Relaxed crystal structures

BiIr2O7 (Pmm2), relaxed in r2SCAN+rVV10:
{"group": "Pmm2", "cell": {"a": 6.151, "b": 6.219, "c": 6.251}, "sites": [["Bi", "2e", 0.2547, 0, 0], ["Ir", "1b", 0, 0.5, 0.1843], ["Ir", "1b", 0, 0.5, 0.7061], ["Ir", "2h", 0.5, 0.2416, 0.4424], ["O", "2e", 0.2995, 0, 0.4188], ["O", "2f", 0.1995, 0.5, 0.9374], ["O", "2f", 0.2549, 0.5, 0.4337], ["O", "2g", 0, 0.2006, 0.1735], ["O", "2g", 0, 0.2249, 0.6536], ["O", "2h", 0.5, 0.2304, 0.1316], ["O", "2h", 0.5, 0.2377, 0.7289]]}

BiIr2O7 (Imma), relaxed in r2SCAN+rVV10:
{"group": "Imma", "cell": {"a": 7.142, "b": 9.849, "c": 7.435}, "sites": [["Bi", "4a", 0, 0, 0], ["Ir", "4c", 0.25, 0.25, 0.25], ["Ir", "4b", 0, 0, 0.5], ["O", "4e", 0, 0.25, 0.1424], ["O", "8h", 0, 0.4167, 0.725], ["O", "16j", 0.2114, 0.3872, 0.4287]]}

BiIr2O7 (Imma), relaxed in r2SCAN+rVV10:
{"group": "Imma", "cell": {"a": 7.097, "b": 9.902, "c": 7.035}, "sites": [["Bi", "4d", 0.25, 0.25, 0.75], ["Ir", "4c", 0.25, 0.25, 0.25], ["Ir", "4b", 0, 0, 0.5], ["O", "4e", 0, 0.25, 0.1613], ["O", "8h", 0, 0.4067, 0.7481], ["O", "16j", 0.1989, 0.3752, 0.452]]}

BiIr2O7 (P21/c), relaxed in r2SCAN+rVV10:
{"group": "P2_1/n", "cell": {"a": 18.371, "b": 4.77, "c": 5.308, "beta": 90.54}, "sites": [["Bi", "4e", 0.0672, 0.2739, 0.3178], ["Ir", "4e", 0.1119, 0.8283, 0.8225], ["Ir", "4e", 0.2485, 0.3169, 0.0119], ["O", "4e", -0.03, -0.0426, 0.2371], ["O", "4e", 0.0859, 0.6868, 0.1321], ["O", "4e", 0.0603, 0.5435, 0.6527], ["O", "4e", 0.1552, 0.9882, 0.5215], ["O", "4e", 0.1537, 0.1424, 1.0119], ["O", "4e", 0.2122, 0.5086, 0.305], ["O", "4e", 0.2105, 0.6314, 0.8007]]}

ScIr2O7 (P21/c), no spin, relaxed in r2SCAN+rVV10:
{"group": "P2_1/n", "cell": {"a": 17.779, "b": 4.587, "c": 5.478, "beta": 93.31}, "sites": [["Sc", "4e", 0.091, 0.1702, 0.2862], ["Ir", "4e", 0.1039, 0.6931, 0.7842], ["Ir", "4e", 0.2486, 0.18, 0.0055], ["O", "4e", -0.0198, 0.0766, 0.2499], ["O", "4e", 0.07, 0.497, 0.0452], ["O", "4e", 0.0664, 0.4265, 0.566], ["O", "4e", 0.1539, 0.8815, 0.5111], ["O", "4e", 0.1517, -0.0193, 1.0007], ["O", "4e", 0.2063, 0.383, 0.2827], ["O", "4e", 0.2067, 0.4857, 0.7814]]}

BiIr2O7 (P2/c), relaxed in r2SCAN+rVV10:
{"group": "P2/c", "cell": {"a": 9.216, "b": 4.78, "c": 5.189, "beta": 86.52}, "sites": [["Bi", "2e", 0, 0.2485, 0.25], ["Ir", "4g", 0.316, 0.2517, 0.8087], ["O", "4g", 0.1183, 0.3946, 0.8812], ["O", "4g", 0.2401, 0.0715, 0.5063], ["O", "4g", 0.3745, 0.4288, 0.1106], ["O", "2f", 0.5, 0.08, 0.75]]}

BiIr2O7 (Imma), relaxed in r2SCAN+rVV10:
{"group": "Imma", "cell": {"a": 7.099, "b": 7.082, "c": 10.032}, "sites": [["Bi", "4a", 0, 0, 0], ["Ir", "4b", 0, 0, 0.5], ["Ir", "4c", 0.25, 0.25, 0.25], ["O", "4e", 0, 0.25, 0.1688], ["O", "4e", 0, 0.25, 0.5607], ["O", "4e", 0, 0.25, 0.8869], ["O", "16j", 0.2131, 0.0572, 0.3823]]}

BiIr2O7 (C2/c), relaxed in r2SCAN+rVV10:
{"group": "C2/c", "cell": {"a": 10.507, "b": 9.838, "c": 5.264, "beta": 117.95}, "sites": [["Bi", "4e", 0, 0.8741, 0.25], ["Ir", "8f", 0.3157, 0.8864, 0.1347], ["O", "8f", 0.1227, 0.9577, 0.0279], ["O", "8f", 0.2396, 0.7874, 0.7707], ["O", "8f", 0.3713, 0.9581, 0.5013], ["O", "4e", 0, 0.3057, 0.25]]}

BiIr2O7 (Imm2), relaxed in r2SCAN+rVV10:
{"group": "Imm2", "cell": {"a": 9.812, "b": 5.961, "c": 8.883}, "sites": [["Bi", "2a", 0, 0, 0.115], ["Bi", "2b", 0, 0.5, 0.8634], ["Ir", "8e", 0.3209, 0.2457, 0.0483], ["O", "8e", 0.1314, 0.2361, -0.0161], ["O", "4d", 0, 0.2683, 0.6385], ["O", "4c", 0.2762, 0, 0.1896], ["O", "4c", 0.2201, 0, 0.6697], ["O", "4c", 0.3678, 0, 0.9158], ["O", "4c", 0.1314, 0, 0.4266]]}

IrO3 (Cmcm), relaxed in r2SCAN+rVV10:
{"group": "Cmcm", "cell": {"a": 2.991, "b": 9.054, "c": 6.95}, "sites": [["Ir", "4a", 0, 0, 0], ["O", "4c", 0, 0.9149, 0.25], ["O", "8f", 0, 0.6222, 0.0706]]}

BiIr2O7 (Pca21), relaxed in r2SCAN+rVV10:
{"group": "Pca2_1", "cell": {"a": 5.232, "b": 4.754, "c": 18.575}, "sites": [["Bi", "4a", 0.6833, 0.2501, 0.497], ["Ir", "4a", 0.1559, 0.2548, 0.1584], ["Ir", "4a", 0.0975, 0.2514, 0.3414], ["O", "4a", 0.1626, 0.3965, 0.0586], ["O", "4a", 0.049, 0.3871, 0.4403], ["O", "4a", 0.8446, 0.0722, 0.1237], ["O", "4a", 0.4067, 0.0722, 0.3785], ["O", "4a", 0.4632, 0.4316, 0.1881], ["O", "4a", 0.7899, 0.4294, 0.3128], ["O", "4a", 0.1287, 0.0788, 0.2502]]}

BiIr2O7 (P21/c), relaxed in r2SCAN+rVV10:
{"group": "P2_1/c", "cell": {"a": 38.305, "b": 4.701, "c": 5.333, "beta": 88.5}, "sites": [["Bi", "4e", 0.1082, 0.0029, 0.7539], ["Bi", "4e", 0.2597, -0.0028, 0.9334], ["Ir", "4e", 0.0334, 0.0087, 0.1578], ["Ir", "4e", 0.1839, 0, 0.3438], ["Ir", "4e", 0.3344, -0.0089, 0.5305], ["Ir", "4e", 0.4032, 0.0056, 0.8357], ["O", "4e", 0.0146, 0.8191, 0.855], ["O", "4e", 0.0521, 0.1896, 0.4543], ["O", "4e", 0.0809, 0.8553, 0.1124], ["O", "4e", 0.1385, 0.835, 0.412], ["O", "4e", 0.1647, 0.1996, 0.0611], ["O", "4e", 0.2032, 0.8004, 0.6265], ["O", "4e", 0.2293, 0.165, 0.2756], ["O", "4e", 0.287, 0.1461, 0.5763], ["O", "4e", 0.3157, 0.8085, 0.2357], ["O", "4e", 0.3533, 0.1819, 0.8316], ["O", "4e", 0.3822, 0.8191, 0.5388], ["O", "4e", 0.4181, 0.1837, 0.1369], ["O", "4e", 0.4424, 0.8099, 0.8087], ["O", "4e", 0.4905, 0.0968, 0.5276]]}

BiIr2O7 (P4122), relaxed in r2SCAN+rVV10:
{"group": "P4_122", "cell": {"a": 7.148, "c": 9.976}, "sites": [["Bi", "4a", 0, 0.2672, 0], ["Ir", "4a", 0, 0.7523, 0], ["Ir", "4b", 0.5, 0.7428, 0], ["O", "4c", 0.7657, 0.7657, 0.375], ["O", "4c", 0.4462, 0.4462, 0.375], ["O", "4c", 0.0411, 0.0411, 0.375], ["O", "8d", 0.2482, 0.2337, 0.5741], ["O", "8d", 0.4548, 0.0662, 0.3663]]}

BiIr2O7 (Pbcn), relaxed in r2SCAN+rVV10:
{"group": "Pbcn", "cell": {"a": 9.531, "b": 10.226, "c": 4.971}, "sites": [["Bi", "4c", 0, 0.8867, 0.25], ["Ir", "8d", 0.3028, 0.88, 0.7992], ["O", "8d", 0.1137, 0.9308, 0.8755], ["O", "8d", 0.2231, 0.795, 0.4663], ["O", "8d", 0.3529, 0.9602, 0.1224], ["O", "4c", 0, 0.6731, 0.25]]}
